Relaxed structures from a DFT study of NO adsorbed on Si-terminated CoSi2(111) precovered with 2.7 O per nm²

They can include metastable forms and reference structures, such as a clean host or a free molecule. Learned potentials proposed many of the starting structures, and made any amorphous part.

A slab (Co36NO4Si72), relaxed in rev-vdW-DF2 with the first 54 atoms held:
113
Lattice="11.3475 0 0 -5.6737 9.8272 0 0 0 25" pbc="T T F"
Si 0 2.184 6
Si 3.783 2.184 6
Si 7.565 2.184 6
Si -1.891 5.46 6
Si 1.891 5.46 6
Si 5.674 5.46 6
Si -3.782 8.735 6
Si 0 8.735 6
Si 3.783 8.735 6
Co 1.891 1.092 6.772
Co 5.674 1.092 6.772
Co 9.456 1.092 6.772
Co 0 4.368 6.772
Co 3.783 4.368 6.772
Co 7.565 4.368 6.772
Co -1.891 7.643 6.772
Co 1.891 7.643 6.772
Co 5.674 7.643 6.772
Si 0 0 7.544
Si 3.783 0 7.544
Si 7.565 0 7.544
Si -1.891 3.276 7.544
Si 1.891 3.276 7.544
Si 5.674 3.276 7.544
Si -3.783 6.552 7.544
Si 0 6.552 7.544
Si 3.783 6.552 7.544
Si 1.891 1.092 9.088
Si 5.674 1.092 9.088
Si 9.456 1.092 9.088
Si 0 4.368 9.088
Si 3.783 4.368 9.088
Si 7.565 4.368 9.088
Si -1.891 7.643 9.088
Si 1.891 7.643 9.088
Si 5.674 7.643 9.088
Co 0 0 9.861
Co 3.783 0 9.861
Co 7.565 0 9.861
Co -1.891 3.276 9.861
Co 1.891 3.276 9.861
Co 5.674 3.276 9.861
Co -3.783 6.552 9.861
Co 0 6.552 9.861
Co 3.783 6.552 9.861
Si 0 2.184 10.633
Si 3.783 2.184 10.633
Si 7.565 2.184 10.633
Si -1.891 5.46 10.633
Si 1.891 5.46 10.633
Si 5.674 5.46 10.633
Si -3.782 8.735 10.633
Si 0 8.735 10.633
Si 3.783 8.735 10.633
Si -1.844 3.243 12.202
Si 1.903 3.239 12.202
Si 5.701 3.248 12.198
Si -3.749 6.55 12.187
Si 0.016 6.522 12.171
Si 3.824 6.547 12.18
Si -5.623 9.824 12.204
Si -1.898 9.824 12.174
Si 1.918 9.82 12.168
Co -1.863 5.434 12.941
Co 1.914 5.432 12.917
Co 5.71 5.448 12.938
Co -0.017 8.728 12.878
Co 3.826 8.754 12.935
Co 0.025 2.154 13.008
Co 3.785 2.16 12.957
Co 7.611 2.154 12.962
Co -3.754 8.733 12.978
Si 1.9 7.64 13.566
Si 5.688 1.08 13.692
Si 0.029 4.349 13.739
Si 3.798 4.355 13.691
Si 7.591 4.35 13.722
Si -1.876 7.615 13.716
Si 5.69 7.638 13.732
Si 1.906 1.078 13.836
Si 9.49 1.079 13.825
Si -0.058 8.731 15.11
Si 7.599 2.18 15.25
Si -1.864 5.435 15.247
Si 1.925 5.492 15.217
Si 3.804 8.712 15.244
Si 0.011 2.138 15.349
Si 3.848 2.154 15.257
Si 5.727 5.442 15.25
Si -3.728 8.688 15.291
Co 1.844 7.761 15.795
Co 5.744 1.052 15.963
Co 7.614 4.337 16.035
Co 3.814 4.363 15.982
Co 5.667 7.606 16.045
Co 0.062 4.381 16.067
Co -1.801 7.595 16.068
Co 1.929 1.08 16.218
Co 9.423 1.056 16.224
Si 5.686 3.298 16.642
Si -1.83 3.333 16.718
Si 1.939 3.352 16.668
Si -3.756 6.529 16.703
Si 5.688 9.753 16.699
Si 3.69 6.538 16.769
Si 0.076 6.515 16.863
Si -1.517 9.438 17.242
Si 1.545 9.298 17.441
N 1.478 7.483 17.721
O 3.016 0.597 17.775
O 5.692 0.032 17.911
O 8.455 0.373 17.856
O 2.675 6.794 18.188

A slab (Co36NO4Si72), relaxed in rev-vdW-DF2 with the first 54 atoms held:
113
Lattice="11.3475 0 0 -5.6737 9.8272 0 0 0 25" pbc="T T F"
Si 0 2.184 6
Si 3.783 2.184 6
Si 7.565 2.184 6
Si -1.891 5.46 6
Si 1.891 5.46 6
Si 5.674 5.46 6
Si -3.782 8.735 6
Si 0 8.735 6
Si 3.783 8.735 6
Co 1.891 1.092 6.772
Co 5.674 1.092 6.772
Co 9.456 1.092 6.772
Co 0 4.368 6.772
Co 3.783 4.368 6.772
Co 7.565 4.368 6.772
Co -1.891 7.643 6.772
Co 1.891 7.643 6.772
Co 5.674 7.643 6.772
Si 0 0 7.544
Si 3.783 0 7.544
Si 7.565 0 7.544
Si -1.891 3.276 7.544
Si 1.891 3.276 7.544
Si 5.674 3.276 7.544
Si -3.783 6.552 7.544
Si 0 6.552 7.544
Si 3.783 6.552 7.544
Si 1.891 1.092 9.088
Si 5.674 1.092 9.088
Si 9.456 1.092 9.088
Si 0 4.368 9.088
Si 3.783 4.368 9.088
Si 7.565 4.368 9.088
Si -1.891 7.643 9.088
Si 1.891 7.643 9.088
Si 5.674 7.643 9.088
Co 0 0 9.861
Co 3.783 0 9.861
Co 7.565 0 9.861
Co -1.891 3.276 9.861
Co 1.891 3.276 9.861
Co 5.674 3.276 9.861
Co -3.783 6.552 9.861
Co 0 6.552 9.861
Co 3.783 6.552 9.861
Si 0 2.184 10.633
Si 3.783 2.184 10.633
Si 7.565 2.184 10.633
Si -1.891 5.46 10.633
Si 1.891 5.46 10.633
Si 5.674 5.46 10.633
Si -3.782 8.735 10.633
Si 0 8.735 10.633
Si 3.783 8.735 10.633
Si 0.022 6.578 12.143
Si 0.014 0.05 12.223
Si 1.922 3.229 12.177
Si 5.694 3.22 12.2
Si 9.462 3.227 12.175
Si 3.854 6.574 12.19
Si 7.538 6.568 12.183
Si -1.882 9.793 12.18
Si 1.921 9.801 12.177
Co -1.927 5.465 12.871
Co 1.968 5.476 12.873
Co 0.019 8.715 12.921
Co 3.778 2.13 12.961
Co 7.606 2.135 12.971
Co 5.697 5.417 12.959
Co -3.782 8.747 12.969
Co 3.802 8.754 12.985
Co 0.012 2.219 13.148
Si 0.025 4.469 13.392
Si 5.691 1.049 13.736
Si 3.792 4.328 13.697
Si 7.583 4.321 13.716
Si -1.889 7.62 13.698
Si 1.907 7.617 13.724
Si 5.679 7.628 13.737
Si 1.906 1.046 13.855
Si 9.467 1.052 13.882
Si -1.907 5.397 15.147
Si 3.824 2.062 15.245
Si 1.903 5.368 15.173
Si 0.007 8.661 15.169
Si 7.556 2.059 15.254
Si 5.7 5.331 15.267
Si -3.736 8.629 15.286
Si 3.722 8.649 15.321
Si 0.032 1.882 15.441
Co 0.007 4.089 15.52
Co 5.684 1.007 16.026
Co 3.757 4.229 16.012
Co -1.844 7.512 16.032
Co 5.67 7.511 16.033
Co 7.656 4.235 16.057
Co 1.825 7.476 16.069
Co 1.971 0.956 16.269
Co 9.452 1.009 16.315
Si 5.69 3.249 16.679
Si 1.813 3.283 16.738
Si -0.042 6.241 16.691
Si 3.766 6.415 16.674
Si 7.585 6.438 16.688
Si 5.687 9.608 16.773
Si -1.736 3.362 16.861
Si -1.553 9.277 17.335
Si 1.531 9.295 17.309
N -0.269 4.492 17.415
O 8.325 0.493 17.826
O 2.998 0.473 17.852
O -0.012 9.782 17.916
O 0.883 3.908 18.085
